Relaxed surfaces of BaHfSe3 (Pnma)

Miller indices refer to the conventional cell with roughly a = 7.4 Å, b = 10.4 Å, c = 7.3 Å. A slab's termination, or an adsorbate's site, needn't be the most stable one. Unless it was free, the lattice is the bulk crystal's, which may come from another functional.

A (001) slab (8 Ba, 8 Hf and 24 Se atoms), relaxed in r2SCAN+rVV10:
40
Lattice="7.4021 0 0 0 10.3556 0 0 0 29.5275" pbc="T T F"
Se 5.829 0.188 7.886
Se 5.829 4.99 7.886
Se 3.548 7.767 9.033
Ba 6.918 7.767 9.349
Ba 7.389 2.589 9.439
Hf 3.979 5.192 9.498
Hf 3.979 10.342 9.498
Se 3.392 2.589 9.672
Se 1.451 5.474 10.721
Se 1.451 10.059 10.721
Se 5.239 5.472 11.629
Se 5.239 10.062 11.629
Se 7.386 2.589 12.631
Ba 3.209 7.767 12.737
Hf 0.201 5.189 12.96
Hf 0.201 10.344 12.96
Ba 4.149 2.589 13.054
Se 0.012 7.767 13.495
Se 2.296 0.312 14.396
Se 2.296 4.865 14.396
Se 5.997 0.312 15.132
Se 5.997 4.865 15.132
Se 3.713 7.767 16.033
Ba 0.448 2.589 16.474
Hf 3.902 5.189 16.568
Hf 3.902 10.344 16.568
Ba 6.91 7.767 16.79
Se 3.685 2.589 16.897
Se 1.538 5.472 17.899
Se 1.538 10.062 17.899
Se 5.152 5.474 18.806
Se 5.152 10.059 18.806
Se 7.093 2.589 19.856
Hf 0.278 5.192 20.029
Hf 0.278 10.342 20.029
Ba 3.688 2.589 20.088
Ba 3.217 7.767 20.179
Se 7.249 7.767 20.495
Se 2.128 0.188 21.642
Se 2.128 4.99 21.642

A (101) slab (8 Ba, 8 Hf and 24 Se atoms), relaxed in r2SCAN+rVV10:
40
Lattice="10.3307 0 0 0 10.3556 0 0 0 26.1402" pbc="T T F"
Se 8.187 0.446 7.754
Se 8.187 4.731 7.754
Ba 5.798 2.589 8.329
Ba 10.323 2.589 8.631
Se 2.976 2.589 9.817
Se 5.261 5.526 9.879
Se 5.261 10.008 9.879
Hf 7.913 5.224 10.162
Se 8.29 7.767 10.191
Hf 7.913 10.31 10.162
Se 2.454 7.767 10.654
Hf 2.854 0.036 10.764
Hf 2.854 5.142 10.764
Se 0.238 0.297 10.881
Se 7.671 2.589 10.935
Se 0.238 4.88 10.881
Ba 5.208 7.767 12.509
Ba 10.306 7.767 12.781
Se 7.537 5.539 12.997
Se 7.537 9.994 12.997
Se 3.347 0.362 13.143
Se 3.347 4.816 13.143
Ba 0.578 2.589 13.359
Ba 5.676 2.589 13.631
Se 3.213 7.767 15.205
Se 0.315 5.475 15.259
Se 0.315 10.058 15.259
Hf 8.03 5.214 15.376
Hf 8.03 10.32 15.376
Se 8.43 2.589 15.487
Se 2.594 2.589 15.949
Hf 2.972 0.046 15.978
Hf 2.972 5.132 15.978
Se 5.623 0.348 16.261
Se 5.623 4.83 16.261
Se 7.908 7.767 16.324
Ba 0.561 7.767 17.509
Ba 5.086 7.767 17.811
Se 2.697 5.624 18.386
Se 2.697 9.909 18.386

A (121) slab (12 Ba, 12 Hf and 36 Se atoms), relaxed in r2SCAN+rVV10:
60
Lattice="10.3307 0 0 -0.2767 14.6248 0 0 0 26.2692" pbc="T T F"
Se 7.641 4.134 7.958
Se 2.427 6.901 7.981
Se 2.377 14.093 8.047
Se 7.9 11.432 8.055
Se 5.161 9.137 8.835
Se 0.124 2.207 9.258
Se 5.277 1.551 9.397
Ba 5.105 5.621 9.417
Ba 10.216 5.595 9.42
Hf 2.632 1.432 9.503
Hf 7.787 2.204 9.492
Hf 2.658 8.83 9.524
Hf 7.647 9.502 9.568
Ba 5.279 12.81 9.607
Se -0.008 9.111 9.735
Ba 0.068 12.584 9.763
Se 7.987 14.392 10.948
Se 2.882 3.901 11.01
Se 7.477 7.083 10.997
Se 2.802 11.234 10.979
Se 2.295 0.312 11.71
Se 7.47 3.391 11.67
Se 3.084 7.62 11.672
Se 7.222 10.722 11.692
Se 0.066 5.591 12.645
Ba 10.239 2.164 12.736
Ba 4.901 2.009 13.098
Hf 2.652 5.51 13.135
Hf 7.817 5.51 13.135
Hf 2.513 12.822 13.135
Hf 7.679 12.822 13.135
Se 5.09 13.414 13.079
Ba 0.403 9.011 13.171
Se -0.063 12.23 13.19
Ba 5.395 8.855 13.533
Se 5.238 5.429 13.624
Se 8.413 0.297 14.578
Se 2.219 3.399 14.598
Se 8.165 7.629 14.599
Se 3.008 10.707 14.56
Se 8.157 3.936 15.272
Se 2.422 7.118 15.259
Se 7.371 11.252 15.321
Se 2.225 14.41 15.29
Se 5.311 1.909 16.534
Ba 4.959 13.06 16.507
Hf 7.987 1.517 16.701
Hf 2.646 2.189 16.745
Ba 10.079 12.835 16.662
Ba 5.418 5.424 16.85
Hf 7.847 8.816 16.777
Hf 2.671 9.588 16.766
Ba 0.199 5.398 16.852
Se 0.027 9.468 16.873
Se 5.18 8.813 17.011
Se 0.142 1.882 17.434
Se 2.65 11.552 18.222
Se 7.458 14.212 18.214
Se 2.876 4.118 18.288
Se 7.994 6.885 18.311
